Relaxed crystal structures

CsGaSe3 (P21/c), no spin, relaxed in r2SCAN+rVV10:
{"group": "P2_1/c", "cell": {"a": 7.632, "b": 12.94, "c": 6.678, "beta": 105.93}, "sites": [["Cs", "4e", 0.7573, 0.0805, 0.2922], ["Ga", "4e", 0.3211, 0.2731, 0.8584], ["Se", "4e", 0.5024, 0.3299, 0.1904], ["Se", "4e", 0.0507, 0.1757, 0.8626], ["Se", "4e", 0.2115, 0.0748, 0.1523]]}

LuGeSe3 (R-3), relaxed in r2SCAN+rVV10:
{"group": "R-3", "cell": {"a": 6.72, "c": 20.147}, "sites": [["Lu", "6c", 0, 0, 0.3337], ["Ge", "6c", 0, 0, 0.0585], ["Se", "18f", 0.3422, 0.0008, 0.0877]]}
